Relaxed structures from a DFT study of an O vacancy holding one H in amorphous In-Ga-Zn oxide (In:Ga:Zn = 4:1:1)

They can include metastable forms and reference structures, such as a clean host or a free molecule. Learned potentials proposed many of the starting structures, and made any amorphous part.

A periodic cell (Ga12HIn48O101Zn12, charge +1), relaxed in r2SCAN:
174
Lattice="13.1745 0 0 0 13.1745 0 0 0 13.1745" pbc="T T T"
O 7.071 9.473 0.115
In 7.772 0.312 0.186
In 10.347 3.783 0.228
Zn 3.628 8.68 0.293
In 5.67 11.049 0.307
O 1.204 12.731 0.425
Ga 2.904 0.21 0.465
Ga 11.069 7.155 0.531
O 7.805 6.548 0.578
O 1.441 3.176 0.654
O 4.895 7.164 0.786
H 12.641 7.225 0.794
Ga 10.74 10.671 0.849
Ga 6.611 7.916 0.873
O 6.269 1.807 1.064
O 2.137 9.747 1.247
O 12.654 10.342 1.174
Zn 13.013 2.38 1.286
O 4.076 12.218 1.333
O 8.973 1.587 1.421
O 11.264 12.426 1.392
O 3.588 1.611 1.482
O 3.911 4.706 1.544
In 0.823 5.068 1.528
O 12.044 4.248 1.747
O 6.986 12.254 1.729
O 4.799 9.731 1.846
O 9.272 4.285 1.982
In 7.582 3.019 2.149
In 0.063 12.351 2.12
Zn 5.373 0.372 2.164
Ga 3.065 3.177 2.235
O 10.259 7.211 2.193
In 0.496 8.808 2.268
O 9.694 10.187 2.336
O 1.333 6.843 2.41
Ga 3.281 10.848 2.379
In 10.49 0.784 2.497
In 5.183 5.983 2.573
In 8.454 6.256 2.604
O 6.78 7.694 2.747
O 12.688 1.165 2.753
Zn 8.291 11.447 2.954
O 6.839 4.882 3.139
O 1.544 3.742 3.163
O 1.832 11.969 3.161
Ga 10.308 8.733 3.288
In 10.842 4.287 3.501
O 12.094 8.856 3.635
O 4.189 7.418 3.745
In 5.559 9.218 3.722
O 4.047 3.2 3.932
Ga 2.297 7.129 3.936
O 4.909 0.43 4.046
O 9.531 12.764 4.024
O 10.476 2.245 4.092
O 7.188 2.412 4.149
O 1.637 8.826 4.137
O 4.026 10.845 4.207
O 7.009 10.729 4.303
O 9.411 5.49 4.47
Ga 5.382 2.16 4.636
In 12.709 2.014 4.71
O 9.202 8.307 4.668
In 2.725 13 4.748
O 12.473 4.071 4.855
In 2.316 3.798 5.105
In 8.83 1.364 5.217
O 2.651 5.858 5.17
In 7.691 4.612 5.321
Zn 2.501 10.043 5.301
In 5.78 12.098 5.442
O 1.645 1.552 5.478
Zn 12.61 8.629 5.455
O 12.512 0.173 5.61
In 10.817 12.081 5.637
In 4.631 6.68 5.704
O 6.051 8.385 5.686
In 7.963 9.509 5.849
O 5.861 5.136 6.087
Zn 9.721 6.985 6.114
O 7.211 0.319 6.208
O 1.645 11.69 6.206
Zn 12.191 5.229 6.328
O 11.767 10.331 6.266
O 5.237 2.422 6.448
O 11.681 7.144 6.409
O 4.112 13.037 6.437
O 8.431 3.029 6.525
O 9.219 11.025 6.566
O 9.888 0.434 6.849
O 0.953 8.679 6.851
O 3.686 9.868 6.879
Ga 0.5 0.525 7.113
O 2.6 3.674 7.144
O 8.438 5.776 7.12
O 6.558 10.841 7.188
O 3.694 7.248 7.403
In 3.513 1.856 7.465
O 0.588 5.501 7.529
O 9.051 8.493 7.471
In 0.247 10.589 7.537
In 6.879 2.063 7.63
In 5.488 9.064 7.679
O 12.725 2.04 7.782
In 3.185 11.768 7.775
In 8.129 12.351 7.809
O 11.299 4.693 7.988
Zn 6.318 5.436 7.969
Ga 2.575 8.654 7.995
O 2.043 0.499 8.23
In 12.92 7.34 8.239
In 10.321 10.031 8.177
In 9.318 4.243 8.256
In 2.628 5.519 8.257
O 12.708 12.452 8.26
In 11 0.969 8.494
O 6.466 7.356 8.566
In 13.084 3.88 8.81
O 12.195 9.341 8.85
O 1.978 10.308 8.841
O 6.989 3.733 8.967
O 7.127 0.569 9.086
O 4.566 5.336 9.129
O 9.588 2.379 9.172
O 1.749 7.412 9.158
In 8.51 7.465 9.183
O 9.763 11.909 9.163
O 4.201 1.883 9.456
O 4.398 8.999 9.483
O 4.101 12.203 9.648
O 1.572 4.658 9.956
O 9.254 5.657 9.991
O 9.775 9.071 10.164
Zn 13.055 12.214 10.167
In 5.181 3.698 10.285
In 5.209 7.186 10.32
In 2.514 0.618 10.361
O 12.394 6.939 10.358
In 5.565 0.28 10.536
O 11.683 0.556 10.476
In 3.268 10.45 10.55
In 8.232 2.285 10.713
O 12.067 3.744 10.704
Zn 11.12 5.495 10.73
In 11.858 8.993 10.969
O 1.622 11.912 11.004
O 0.959 1.861 11.063
O 7.513 7.694 11.092
In 1.361 7.012 11.171
In 10.212 12.291 11.199
Ga 12.287 2.039 11.378
O 6.225 2.151 11.361
O 12.046 11.104 11.449
O 5.876 5.458 11.525
O 3.491 7.3 11.659
O 9.009 0.69 11.76
In 1.717 3.676 11.787
O 0.706 8.931 11.765
In 8.014 5.695 11.859
O 3.826 3.64 11.983
In 8.697 9.248 12.009
O 3.751 0.687 12.066
O 6.437 12.399 12.093
O 8.622 3.718 12.205
O 4.057 10.205 12.369
O 10.497 5.781 12.627
O 1.596 5.629 12.749
In 0.841 10.785 12.697
In 4.018 5.594 12.78
O 9.413 11.152 12.75
Zn 4.848 2.221 12.945
O 10.65 8.786 12.883
O 11.645 2.165 13.086

A periodic cell (Ga12HIn48O101Zn12, charge +1), relaxed in HSE06:
174
Lattice="13.1745 0 0 0 13.1745 0 0 0 13.1745" pbc="T T T"
O 7.098 9.466 0.128
In 7.768 0.289 0.198
In 10.369 3.83 0.215
Zn 3.647 8.706 0.334
In 5.684 11.033 0.299
Ga 2.923 0.207 0.448
O 1.229 12.719 0.43
Ga 11.078 7.177 0.543
O 1.438 3.204 0.642
O 7.743 6.472 0.582
O 4.899 7.173 0.775
H 12.648 7.231 0.832
Ga 6.625 7.904 0.862
Ga 10.767 10.689 0.877
O 6.282 1.798 1.052
O 12.678 10.355 1.194
Zn 13.005 2.415 1.293
O 2.149 9.761 1.269
O 4.085 12.214 1.319
O 3.591 1.625 1.444
O 11.298 12.43 1.438
O 8.951 1.513 1.468
O 3.959 4.706 1.516
In 0.822 5.089 1.509
O 6.988 12.228 1.723
O 12.048 4.279 1.758
O 4.818 9.738 1.848
O 9.281 4.237 1.968
In 0.096 12.379 2.121
Zn 5.381 0.358 2.158
In 7.593 2.979 2.159
Ga 3.08 3.192 2.203
O 10.2 7.238 2.166
In 0.511 8.821 2.291
O 1.364 6.861 2.372
O 9.718 10.197 2.355
Ga 3.298 10.859 2.389
In 10.493 0.768 2.527
In 5.215 5.983 2.552
In 8.451 6.204 2.572
O 6.792 7.679 2.736
O 12.696 1.181 2.756
Zn 8.291 11.44 2.97
O 1.581 3.789 3.134
O 6.844 4.856 3.127
O 1.848 11.993 3.171
Ga 10.299 8.725 3.297
In 10.837 4.254 3.502
O 12.092 8.801 3.631
O 4.216 7.393 3.738
In 5.573 9.204 3.719
O 4.063 3.176 3.905
Ga 2.319 7.12 3.905
O 4.915 0.412 4.043
O 10.471 2.226 4.1
O 7.188 2.383 4.144
O 1.648 8.804 4.144
O 9.547 12.756 4.059
O 4.036 10.809 4.2
O 7.003 10.719 4.32
O 9.403 5.47 4.43
Ga 5.386 2.138 4.632
In 12.729 2.008 4.71
O 9.223 8.34 4.71
In 2.702 13.008 4.771
O 12.454 4.048 4.85
In 2.36 3.794 5.065
O 2.659 5.855 5.143
In 8.826 1.357 5.227
In 7.696 4.618 5.315
Zn 2.514 10.032 5.305
O 1.648 1.576 5.433
In 5.776 12.098 5.442
Zn 12.585 8.631 5.469
O 12.509 0.196 5.648
In 4.617 6.682 5.706
O 6.043 8.388 5.696
In 10.818 12.094 5.673
In 7.962 9.521 5.87
O 5.87 5.16 6.063
Zn 9.713 7.007 6.144
O 7.215 0.303 6.206
O 1.648 11.673 6.206
Zn 12.189 5.225 6.324
O 11.776 10.352 6.266
O 5.235 2.388 6.444
O 11.675 7.141 6.436
O 4.099 13.019 6.426
O 8.41 3.026 6.513
O 9.225 11.024 6.598
O 9.883 0.439 6.871
O 0.95 8.68 6.878
O 3.684 9.864 6.896
O 2.619 3.678 7.096
O 8.434 5.764 7.089
Ga 0.464 0.523 7.164
O 6.56 10.831 7.191
O 3.669 7.227 7.4
In 3.507 1.867 7.464
O 0.56 5.503 7.548
O 9.031 8.506 7.513
In 0.25 10.583 7.541
In 6.879 2.063 7.628
In 5.486 9.069 7.676
O 12.709 2.024 7.845
In 3.174 11.765 7.77
In 8.118 12.349 7.814
O 11.275 4.627 7.948
Zn 6.332 5.448 7.948
Ga 2.586 8.652 8.027
O 2.042 0.509 8.217
In 2.594 5.495 8.238
In 12.931 7.355 8.242
In 10.312 10.042 8.202
In 9.297 4.255 8.252
O 12.712 12.431 8.279
In 10.962 1.006 8.516
O 6.458 7.369 8.605
In 13.051 3.882 8.814
O 12.184 9.351 8.848
O 6.954 3.744 8.936
O 1.978 10.316 8.851
O 7.087 0.551 9.058
O 4.533 5.317 9.1
O 9.522 2.385 9.165
O 1.748 7.392 9.175
In 8.504 7.507 9.234
O 9.739 11.914 9.18
O 4.179 1.886 9.449
O 4.345 8.986 9.451
O 4.099 12.209 9.635
O 1.575 4.563 9.907
O 9.249 5.673 9.966
In 5.092 7.137 10.241
O 9.792 9.114 10.182
Zn 13.052 12.227 10.182
In 5.17 3.696 10.257
O 12.393 6.96 10.35
In 2.51 0.629 10.354
In 5.564 0.28 10.531
O 11.66 0.576 10.48
In 3.279 10.475 10.548
In 8.237 2.29 10.749
O 12.034 3.744 10.69
Zn 11.111 5.519 10.732
In 11.861 9.014 10.964
O 1.631 11.92 11.012
O 0.96 1.853 11.097
O 7.61 7.704 11.146
In 1.348 7.046 11.188
In 10.207 12.297 11.199
O 6.224 2.161 11.327
Ga 12.29 2.053 11.381
O 5.866 5.486 11.468
O 12.048 11.12 11.459
O 3.474 7.262 11.641
O 8.983 0.676 11.766
In 1.731 3.682 11.776
In 7.989 5.7 11.839
O 0.692 8.95 11.774
O 3.754 0.687 12.043
O 3.836 3.659 11.966
In 8.738 9.266 12.04
O 6.42 12.407 12.099
O 8.652 3.748 12.182
O 4.089 10.178 12.345
O 10.524 5.805 12.633
O 1.557 5.627 12.713
In 0.83 10.796 12.702
In 4.046 5.599 12.768
O 9.449 11.164 12.767
Zn 4.855 2.221 12.931
O 10.68 8.801 12.887
O 11.641 2.206 13.082

A periodic cell (Ga12HIn48O101Zn12, charge +1), relaxed in r2SCAN:
174
Lattice="13.1745 0 0 0 13.1745 0 0 0 13.1745" pbc="T T T"
O 7.048 9.475 0.118
In 7.75 0.319 0.196
In 10.395 3.843 0.255
In 5.645 11.05 0.321
Zn 3.595 8.689 0.362
Ga 2.879 0.24 0.493
O 1.159 12.81 0.459
O 7.787 6.548 0.57
Ga 11.322 7.203 0.625
O 1.445 3.136 0.673
O 4.862 7.173 0.772
Ga 10.719 10.678 0.849
Ga 6.587 7.914 0.865
O 6.262 1.816 1.072
O 2.071 9.758 1.23
O 12.634 10.38 1.155
Zn 13.016 2.322 1.283
O 4.037 12.212 1.334
O 8.943 1.581 1.441
O 11.226 12.438 1.392
O 3.602 1.609 1.515
O 3.963 4.673 1.538
In 0.787 5.038 1.541
O 6.954 12.254 1.731
O 12.043 4.181 1.795
O 4.749 9.73 1.856
O 9.274 4.294 1.997
Zn 5.348 0.376 2.169
In 7.576 3.035 2.154
O 10.297 7.219 2.213
In 0.376 8.687 2.209
In 0.022 12.332 2.157
Ga 3.077 3.181 2.257
O 9.646 10.186 2.312
O 1.4 6.794 2.388
Ga 3.225 10.847 2.384
In 10.467 0.793 2.507
In 5.186 5.991 2.572
In 8.475 6.277 2.59
O 6.758 7.7 2.736
O 12.665 1.147 2.774
Zn 8.268 11.454 2.952
O 6.854 4.904 3.143
O 1.548 3.727 3.175
O 1.807 11.979 3.171
Ga 10.287 8.754 3.287
In 10.832 4.284 3.527
O 12.054 9.008 3.659
In 5.532 9.224 3.724
O 4.18 7.415 3.754
Ga 2.288 7.122 3.943
O 4.044 3.208 3.96
O 9.512 12.764 4.032
O 4.906 0.435 4.058
O 10.465 2.245 4.114
O 1.576 8.803 4.113
O 7.183 2.432 4.163
O 3.983 10.842 4.21
O 6.982 10.733 4.301
O 9.415 5.5 4.491
In 12.698 2.008 4.716
Ga 5.381 2.165 4.653
O 9.173 8.307 4.657
In 2.724 12.989 4.753
O 12.485 4.066 4.864
In 2.299 3.797 5.118
In 8.821 1.368 5.228
O 2.643 5.859 5.198
In 7.692 4.612 5.319
Zn 2.451 10.023 5.287
Zn 12.616 8.663 5.436
In 5.777 12.106 5.45
O 1.636 1.534 5.506
O 12.497 0.172 5.627
In 10.802 12.084 5.635
In 4.634 6.676 5.704
O 6.04 8.387 5.684
In 7.948 9.51 5.841
O 5.863 5.132 6.086
Zn 9.716 6.988 6.102
O 7.203 0.328 6.216
O 1.633 11.688 6.215
Zn 12.186 5.236 6.318
O 11.742 10.342 6.315
O 11.689 7.157 6.381
O 4.108 13.037 6.446
O 5.237 2.426 6.467
O 8.433 3.037 6.539
O 9.196 11.03 6.554
O 0.951 8.707 6.84
O 9.878 0.434 6.86
O 3.671 9.869 6.869
Ga 0.509 0.535 7.112
O 8.434 5.783 7.147
O 2.573 3.655 7.163
O 6.544 10.847 7.19
O 3.695 7.256 7.404
In 3.515 1.846 7.473
O 0.587 5.499 7.534
O 9.046 8.491 7.458
In 6.885 2.07 7.644
In 0.243 10.601 7.553
In 5.483 9.065 7.67
O 12.725 2.04 7.799
In 3.179 11.763 7.773
In 8.125 12.352 7.812
O 11.295 4.707 7.974
Zn 6.326 5.428 7.965
Ga 2.575 8.669 7.985
O 2.047 0.491 8.247
In 2.635 5.521 8.216
In 12.906 7.352 8.205
In 10.314 10.03 8.152
In 9.323 4.246 8.273
O 12.721 12.464 8.275
In 11.002 0.957 8.502
O 6.451 7.351 8.558
In 13.07 3.889 8.806
O 12.19 9.336 8.866
O 1.981 10.31 8.867
O 7.001 3.739 8.982
O 7.132 0.567 9.089
O 4.559 5.316 9.107
O 1.725 7.44 9.126
O 9.607 2.382 9.192
In 8.494 7.452 9.166
O 9.776 11.907 9.156
O 4.209 1.88 9.465
O 4.406 9.003 9.476
O 4.104 12.221 9.651
O 1.565 4.724 9.999
O 9.269 5.669 10.018
O 9.728 9.07 10.148
Zn 13.064 12.203 10.167
In 5.185 3.696 10.286
O 12.398 6.941 10.334
In 5.191 7.171 10.306
In 2.522 0.608 10.368
In 5.578 0.298 10.539
O 11.684 0.534 10.495
In 3.33 10.463 10.549
In 8.26 2.303 10.744
O 12.076 3.747 10.693
Zn 11.122 5.505 10.787
In 11.752 8.955 10.942
O 0.951 1.858 11.025
O 1.632 11.87 11.039
In 1.368 6.78 11.051
O 7.49 7.686 11.084
In 10.207 12.279 11.195
Ga 12.275 2.04 11.372
O 6.244 2.162 11.373
O 12.091 11.044 11.429
O 5.862 5.446 11.52
O 3.449 7.224 11.589
O 8.994 0.674 11.766
In 1.724 3.629 11.812
In 7.981 5.696 11.852
O 3.825 3.627 11.978
O 0.644 8.761 11.974
In 8.69 9.204 12.04
O 3.726 0.701 12.085
O 6.405 12.407 12.107
O 8.674 3.755 12.211
O 4.057 10.157 12.377
O 10.675 5.82 12.703
In 0.823 10.867 12.736
O 9.413 11.129 12.723
O 1.584 5.582 12.767
In 4 5.584 12.784
H 0.329 8.337 12.806
O 10.675 8.773 12.881
Zn 4.85 2.228 12.956
O 11.644 2.178 13.077

A periodic cell (Ga12HIn48O101Zn12, charge +1), relaxed in HSE06:
174
Lattice="13.1745 0 0 0 13.1745 0 0 0 13.1745" pbc="T T T"
O 7.075 9.466 0.132
In 7.745 0.293 0.207
In 10.432 3.904 0.243
In 5.655 11.03 0.311
Zn 3.603 8.726 0.426
Ga 2.897 0.236 0.481
O 1.183 12.801 0.459
O 7.695 6.452 0.576
O 1.451 3.15 0.674
Ga 11.359 7.246 0.656
O 4.851 7.186 0.753
Ga 6.592 7.899 0.846
Ga 10.746 10.701 0.876
O 6.277 1.807 1.059
O 12.655 10.408 1.172
Zn 13.01 2.355 1.294
O 2.07 9.773 1.251
O 4.042 12.203 1.319
O 11.254 12.451 1.432
O 8.917 1.505 1.491
O 3.615 1.617 1.486
O 4.001 4.673 1.516
In 0.802 5.048 1.537
O 6.95 12.227 1.724
O 12.057 4.215 1.81
O 4.764 9.742 1.864
O 9.286 4.246 1.978
Zn 5.352 0.36 2.163
In 7.589 2.996 2.163
Ga 3.096 3.188 2.234
O 10.22 7.256 2.172
In 0.353 8.65 2.192
In 0.051 12.355 2.151
O 9.668 10.206 2.331
O 1.453 6.789 2.359
Ga 3.229 10.86 2.397
In 10.468 0.777 2.54
In 5.216 5.992 2.547
In 8.469 6.225 2.55
O 6.76 7.686 2.719
O 12.673 1.161 2.78
Zn 8.263 11.448 2.968
O 6.858 4.877 3.128
O 1.584 3.748 3.165
O 1.822 12.016 3.177
Ga 10.267 8.747 3.292
In 10.825 4.252 3.527
O 12.042 8.95 3.654
In 5.54 9.211 3.723
O 4.208 7.388 3.751
O 4.061 3.179 3.942
Ga 2.309 7.116 3.923
O 4.915 0.414 4.06
O 10.459 2.229 4.12
O 1.57 8.776 4.111
O 9.525 12.759 4.068
O 7.185 2.406 4.159
O 3.977 10.806 4.205
O 6.971 10.725 4.319
O 9.408 5.484 4.447
In 12.719 2.003 4.715
Ga 5.389 2.14 4.654
O 9.186 8.34 4.699
In 2.705 12.987 4.782
O 12.461 4.043 4.861
In 2.35 3.795 5.091
In 8.819 1.363 5.239
O 2.654 5.856 5.184
In 7.699 4.616 5.307
Zn 2.448 10.003 5.289
Zn 12.599 8.669 5.442
O 1.632 1.539 5.495
In 5.777 12.106 5.457
O 12.485 0.204 5.668
In 4.627 6.678 5.708
O 6.033 8.392 5.695
In 10.801 12.1 5.674
In 7.945 9.522 5.864
O 5.874 5.153 6.059
Zn 9.705 7.008 6.126
O 7.21 0.314 6.215
O 1.636 11.672 6.215
Zn 12.18 5.232 6.314
O 11.744 10.366 6.322
O 11.684 7.156 6.403
O 4.099 13.018 6.441
O 5.239 2.391 6.467
O 8.414 3.034 6.525
O 9.198 11.031 6.586
O 9.873 0.442 6.886
O 0.949 8.72 6.854
O 3.669 9.867 6.883
O 2.591 3.655 7.127
O 8.429 5.767 7.106
Ga 0.487 0.552 7.153
O 6.546 10.836 7.196
O 3.68 7.241 7.404
In 3.516 1.852 7.477
O 9.027 8.503 7.503
In 6.892 2.07 7.645
O 0.559 5.496 7.551
In 0.244 10.606 7.555
In 5.479 9.071 7.668
In 3.168 11.759 7.772
In 8.12 12.353 7.819
O 12.719 2.035 7.869
O 11.268 4.649 7.935
Zn 6.354 5.441 7.936
Ga 2.585 8.674 8.01
O 2.052 0.5 8.242
In 2.599 5.505 8.193
In 12.914 7.374 8.197
In 10.311 10.041 8.172
In 9.301 4.259 8.268
O 12.732 12.457 8.291
In 10.977 0.992 8.522
O 6.449 7.363 8.6
In 13.031 3.906 8.819
O 6.974 3.752 8.95
O 12.186 9.348 8.863
O 1.979 10.322 8.874
O 7.09 0.546 9.059
O 4.525 5.282 9.061
O 1.717 7.427 9.12
O 9.543 2.385 9.182
In 8.493 7.506 9.228
O 9.761 11.915 9.171
O 4.352 8.99 9.444
O 4.194 1.881 9.464
O 4.1 12.221 9.648
O 1.541 4.704 9.992
O 9.261 5.687 9.988
In 5.058 7.107 10.204
O 9.751 9.121 10.164
Zn 13.062 12.213 10.181
In 5.181 3.693 10.257
O 12.393 6.959 10.317
In 2.521 0.612 10.365
In 5.579 0.298 10.534
O 11.664 0.555 10.502
In 3.334 10.476 10.551
O 12.032 3.748 10.68
In 8.277 2.313 10.785
Zn 11.104 5.534 10.793
In 11.766 8.975 10.939
O 0.956 1.864 11.047
In 1.34 6.755 11.036
O 7.605 7.699 11.149
O 1.641 11.872 11.054
In 10.203 12.285 11.194
O 6.252 2.174 11.338
Ga 12.28 2.057 11.375
O 12.097 11.058 11.436
O 5.85 5.474 11.452
O 3.415 7.144 11.529
O 8.97 0.66 11.773
In 1.745 3.631 11.815
In 7.948 5.7 11.828
O 3.84 3.643 11.963
O 0.645 8.768 11.969
O 3.727 0.705 12.068
In 8.74 9.226 12.076
O 6.386 12.414 12.113
O 8.718 3.795 12.186
O 4.088 10.118 12.355
O 1.553 5.57 12.749
O 10.736 5.857 12.719
In 0.816 10.868 12.743
O 9.448 11.149 12.741
In 4.019 5.59 12.771
H 0.334 8.349 12.798
Zn 4.86 2.226 12.942
O 10.709 8.796 12.878
O 11.648 2.228 13.075

A periodic cell (Ga12HIn48O101Zn12, charge +1), relaxed in r2SCAN:
174
Lattice="13.1745 0 0 0 13.1745 0 0 0 13.1745" pbc="T T T"
O 7.11 9.54 0.058
In 7.769 0.458 0.21
Zn 3.708 8.696 0.253
In 5.7 11.108 0.321
In 10.301 3.703 0.365
O 8.22 6.775 0.442
Ga 10.149 7.078 0.438
O 1.189 12.762 0.449
Ga 2.888 0.255 0.465
O 1.347 3.146 0.508
O 5.097 7.15 0.671
Ga 6.776 7.952 0.806
Ga 10.699 10.778 0.871
O 6.311 1.904 1.117
Zn 12.999 2.321 1.248
O 2.135 9.78 1.199
O 12.589 10.375 1.169
O 4.073 12.261 1.34
O 9.064 1.794 1.416
In 0.766 5.018 1.434
O 11.222 12.5 1.444
O 3.617 1.667 1.455
O 4.102 4.668 1.468
O 7.021 12.35 1.733
O 12.044 4.104 1.803
O 4.794 9.748 1.812
O 9.289 4.469 2.11
Zn 5.374 0.434 2.162
In 7.605 3.158 2.206
In 0.04 12.4 2.15
Ga 3.209 3.236 2.285
O 1.167 6.895 2.281
O 10.301 7.238 2.25
In 0.496 8.929 2.304
O 9.668 10.233 2.341
Ga 3.26 10.866 2.346
In 5.226 6.056 2.497
In 10.508 0.903 2.554
O 6.836 7.751 2.671
O 12.681 1.19 2.796
O 1.683 3.923 2.999
In 8.482 6.415 2.973
Zn 8.287 11.524 2.974
O 6.835 4.981 3.169
O 1.803 11.94 3.157
Ga 10.34 8.803 3.287
In 10.947 4.461 3.59
O 4.153 7.418 3.643
O 12.097 9.005 3.694
In 5.517 9.239 3.696
Ga 2.233 7.089 3.785
O 4.006 3.193 4.007
O 9.518 12.862 4.029
O 4.953 0.429 4.05
O 1.667 8.809 4.084
O 10.531 2.389 4.197
O 7.181 2.493 4.201
O 3.98 10.843 4.185
O 6.999 10.729 4.274
H 11.835 5.815 4.372
O 9.143 8.232 4.564
Ga 5.355 2.161 4.671
O 9.268 5.459 4.702
In 2.787 12.907 4.743
In 12.646 1.907 4.85
In 2.072 3.838 5.086
O 13.098 3.827 5.119
O 2.589 5.883 5.071
In 8.85 1.412 5.281
Zn 2.465 9.987 5.328
In 7.565 4.514 5.384
Zn 12.547 8.613 5.512
In 5.829 12.103 5.458
O 12.544 13.17 5.52
O 1.747 1.38 5.585
In 4.537 6.649 5.63
O 6.015 8.353 5.608
In 10.797 12.043 5.632
In 7.943 9.475 5.806
O 5.798 5.161 6.136
Zn 12.269 5.304 6.141
O 7.24 0.321 6.236
Zn 9.691 6.912 6.154
O 11.725 10.298 6.342
O 1.637 11.672 6.257
O 4.164 12.971 6.441
O 5.235 2.4 6.48
O 11.625 7.193 6.519
O 9.188 11.009 6.507
O 8.383 3.012 6.615
O 0.967 8.676 6.849
O 9.925 0.416 6.856
O 3.679 9.847 6.866
Ga 0.598 0.362 7.036
O 2.584 3.694 7.105
O 6.564 10.8 7.164
O 8.379 5.786 7.339
In 3.439 1.848 7.396
O 3.67 7.223 7.367
O 9.023 8.472 7.397
O 0.577 5.556 7.489
O 12.79 1.927 7.636
In 5.474 9.03 7.629
In 0.247 10.545 7.584
In 6.831 2.023 7.704
O 11.31 4.476 7.656
In 3.223 11.74 7.795
In 8.14 12.319 7.818
Zn 6.295 5.438 8.004
Ga 2.6 8.636 8.032
In 10.319 9.975 8.142
In 2.625 5.504 8.245
O 2.081 0.43 8.257
In 9.384 4.208 8.265
In 12.928 7.336 8.275
O 12.723 12.416 8.253
In 11.068 1.007 8.453
O 6.431 7.381 8.544
In 13.101 3.822 8.61
O 12.198 9.319 8.899
O 1.991 10.289 8.864
O 6.974 3.696 9.046
O 7.143 0.523 9.12
In 8.497 7.372 9.096
O 9.603 2.352 9.191
O 4.558 5.359 9.16
O 1.765 7.396 9.193
O 9.709 11.804 9.175
O 4.224 1.861 9.4
O 4.345 8.978 9.442
O 4.132 12.181 9.673
O 1.564 4.54 9.841
O 9.331 5.633 10.043
O 9.745 8.99 10.087
Zn 13.057 12.198 10.162
In 2.527 0.6 10.35
In 5.138 3.665 10.262
In 5.213 7.216 10.323
O 11.677 0.54 10.432
O 12.409 6.912 10.374
O 12.059 3.688 10.503
In 5.568 0.282 10.556
In 3.282 10.451 10.566
In 8.227 2.328 10.725
Zn 11.201 5.432 10.813
O 0.943 1.804 11.005
O 7.452 7.676 11.029
In 11.812 8.948 11.002
O 1.624 11.885 11.026
In 1.354 7.066 11.203
In 10.202 12.332 11.17
Ga 12.282 2.048 11.319
O 6.219 2.151 11.396
O 12.027 11.09 11.445
O 5.857 5.444 11.524
In 1.691 3.649 11.695
O 3.499 7.362 11.71
O 9.028 0.745 11.791
In 7.942 5.657 11.757
O 3.8 3.642 11.945
O 0.617 8.9 11.879
In 8.65 9.323 11.859
O 3.748 0.702 12.065
O 6.473 12.464 12.134
O 8.585 3.747 12.274
O 4.153 10.218 12.345
O 1.62 5.623 12.7
In 4.005 5.591 12.742
O 10.765 5.634 12.727
In 0.795 10.811 12.7
O 9.439 11.157 12.709
O 10.524 8.683 12.812
O 11.634 2.16 13.015
Zn 4.853 2.264 12.958
